Relaxed structures: Im-3m Ta(110) on P63/mmc YCuO2(10-10)

11 cells of Ta(110) on 2 of YCuO2(10-10), with [3-3-1] along [1-210]; the film is strained by −1.0% and −4.5% in the plane and +3.2% along its normal. The learned potential PET-MAD placed the film on the substrate, for up to three pairs of terminations. DFT then relaxed up to 6 Å on each side of the interface, with the rest of the substrate held and the rest of the film rigid, and the same atoms of each slab alone.

The interface (Cu24O48Ta55Y24), relaxed in r2SCAN+rVV10:
151
Lattice="7.0377 0 0 0 11.3472 0 0 0 43.2" pbc="T T F"
O 0.004 1.032 7.313
O 3.523 1.032 7.313
Cu 0.005 2.835 7.346
Cu 3.523 2.835 7.346
O 3.514 4.636 7.316
O 7.033 4.636 7.316
Y 1.762 0.182 8.24
Y 5.281 0.182 8.24
Y 1.755 5.492 8.241
Y 5.274 5.492 8.241
O 3.517 6.703 9.212
O 7.036 6.703 9.212
O 0.005 10.316 9.213
O 3.523 10.316 9.213
Cu 0.002 8.51 9.304
Cu 3.521 8.51 9.304
O 1.761 1.027 10.274
O 5.28 1.027 10.274
Cu 1.76 2.837 10.265
Cu 5.279 2.837 10.265
O 1.759 4.646 10.275
O 5.278 4.646 10.275
Y 3.518 5.713 11.26
Y 7.037 5.713 11.26
Y 0.001 11.309 11.259
Y 3.52 11.309 11.259
O 1.759 6.698 12.279
O 5.278 6.698 12.279
Cu 1.759 8.51 12.279
Cu 5.278 8.51 12.279
O 1.759 10.323 12.279
O 5.278 10.323 12.279
O 0 1.024 13.295
O 3.519 1.024 13.295
Cu 0 2.837 13.295
Cu 3.519 2.837 13.295
O 0 4.649 13.295
O 3.519 4.649 13.295
Y 1.759 0 14.311
Y 5.278 0 14.311
Y 1.759 5.674 14.311
Y 5.278 5.674 14.311
O 0 6.698 15.327
O 3.519 6.698 15.327
Cu 0 8.51 15.327
Cu 3.519 8.51 15.327
O 0 10.323 15.327
O 3.519 10.323 15.327
O 1.759 1.024 16.343
O 5.278 1.024 16.343
Cu 1.759 2.837 16.343
Cu 5.278 2.837 16.343
O 1.759 4.649 16.343
O 5.278 4.649 16.343
Y 0 0 17.358
Y 3.519 0 17.358
Y 0 5.674 17.358
Y 3.519 5.674 17.358
O 1.759 6.698 18.374
O 5.278 6.698 18.374
Cu 1.759 8.51 18.374
Cu 5.278 8.51 18.374
O 1.759 10.323 18.374
O 5.278 10.323 18.374
O 0.037 1.028 19.398
O 3.536 1.029 19.391
Cu 0.016 2.84 19.403
Cu 3.512 2.841 19.397
O 3.503 4.654 19.41
O 7.019 4.654 19.398
Y 5.307 0.016 20.416
Y 1.73 5.716 20.389
Y 5.266 5.694 20.419
Y 1.801 11.305 20.412
O 3.489 6.754 21.387
O 0.023 10.286 21.419
O 7.021 6.661 21.511
O 3.579 10.407 21.53
Cu 6.89 8.475 21.723
Cu 3.741 8.566 21.842
O 1.77 1.027 22.378
O 5.395 1.046 22.435
O 1.708 4.668 22.4
Cu 1.716 2.841 22.454
Cu 5.333 2.869 22.546
O 5.233 4.697 22.481
Y 3.412 5.707 23.343
Y 0.067 11.282 23.408
Y 3.569 0.234 23.497
Y 7.029 5.529 23.501
Cu 5.693 8.137 23.995
Cu 3.295 8.79 24.277
O 1.806 6.486 24.842
O 1.645 0.327 25.019
O 5.524 11.179 24.995
O 4.472 5.592 25.213
Ta 0.75 8.126 26.03
Ta 5.176 9.328 26.164
Ta 1.97 1.992 26.349
Ta 3.33 7.138 26.346
Ta 3.966 4.016 26.448
Ta 1.391 5.056 26.425
Ta 2.515 10.229 26.358
Ta 4.599 1.037 26.47
Ta 6.536 3.074 26.487
Ta 5.932 6.211 26.522
Ta 0.058 11.328 26.515
Ta 1.048 6.667 28.709
Ta 5.499 7.741 28.736
Ta 2.949 8.696 28.713
Ta 0.402 9.685 28.725
Ta 4.858 10.736 28.724
Ta 2.291 0.436 28.76
Ta 6.789 1.495 28.823
Ta 4.231 2.504 28.817
Ta 1.688 3.534 28.795
Ta 6.181 4.594 28.803
Ta 3.608 5.618 28.77
Ta 4.543 0.961 31.161
Ta 1.984 1.993 31.161
Ta 6.462 3.025 31.161
Ta 3.903 4.056 31.161
Ta 1.344 5.088 31.161
Ta 5.822 6.119 31.161
Ta 3.263 7.151 31.161
Ta 0.704 8.182 31.161
Ta 5.183 9.214 31.161
Ta 2.623 10.245 31.161
Ta 0.064 11.277 31.161
Ta 2.305 0.445 33.584
Ta 6.784 1.476 33.584
Ta 4.224 2.508 33.584
Ta 1.665 3.54 33.584
Ta 6.144 4.571 33.584
Ta 3.584 5.603 33.584
Ta 1.025 6.634 33.584
Ta 5.504 7.666 33.584
Ta 2.945 8.697 33.584
Ta 0.386 9.729 33.584
Ta 4.864 10.761 33.584
Ta 4.549 0.96 35.875
Ta 1.99 1.992 35.875
Ta 6.468 3.023 35.875
Ta 3.909 4.055 35.875
Ta 1.35 5.087 35.875
Ta 5.829 6.118 35.875
Ta 3.269 7.15 35.875
Ta 0.71 8.181 35.875
Ta 5.189 9.213 35.875
Ta 2.63 10.244 35.875
Ta 0.07 11.276 35.875

The strained slab of Im-3m Ta(110) alone (Ta55), relaxed in r2SCAN+rVV10:
55
Lattice="7.0377 0 0 0 11.3472 0 0 0 23.04" pbc="T T F"
Ta 4.617 0.983 6.806
Ta 2.058 2.015 6.806
Ta 6.536 3.046 6.806
Ta 3.978 4.078 6.806
Ta 1.418 5.109 6.806
Ta 5.897 6.141 6.806
Ta 3.338 7.173 6.806
Ta 0.778 8.204 6.806
Ta 5.257 9.236 6.806
Ta 2.698 10.267 6.806
Ta 0.139 11.299 6.806
Ta 2.378 0.468 9.13
Ta 6.857 1.499 9.13
Ta 4.298 2.531 9.13
Ta 1.738 3.562 9.13
Ta 6.217 4.594 9.13
Ta 3.658 5.626 9.13
Ta 1.099 6.657 9.13
Ta 5.577 7.689 9.13
Ta 3.018 8.72 9.13
Ta 0.459 9.752 9.13
Ta 4.937 10.783 9.13
Ta 4.617 0.983 11.522
Ta 2.058 2.015 11.522
Ta 6.536 3.046 11.522
Ta 3.977 4.078 11.522
Ta 1.418 5.109 11.522
Ta 5.896 6.141 11.522
Ta 3.337 7.172 11.522
Ta 0.778 8.204 11.522
Ta 5.257 9.236 11.522
Ta 2.697 10.267 11.522
Ta 0.138 11.299 11.522
Ta 2.379 0.467 13.944
Ta 6.857 1.498 13.944
Ta 4.298 2.53 13.944
Ta 1.739 3.561 13.944
Ta 6.218 4.593 13.944
Ta 3.659 5.624 13.944
Ta 1.099 6.656 13.944
Ta 5.578 7.687 13.944
Ta 3.019 8.719 13.944
Ta 0.46 9.751 13.944
Ta 4.938 10.782 13.944
Ta 4.623 0.982 16.235
Ta 2.064 2.013 16.235
Ta 6.542 3.045 16.235
Ta 3.983 4.077 16.235
Ta 1.424 5.108 16.235
Ta 5.902 6.14 16.235
Ta 3.343 7.171 16.235
Ta 0.784 8.203 16.235
Ta 5.263 9.234 16.235
Ta 2.704 10.266 16.235
Ta 0.144 11.297 16.235
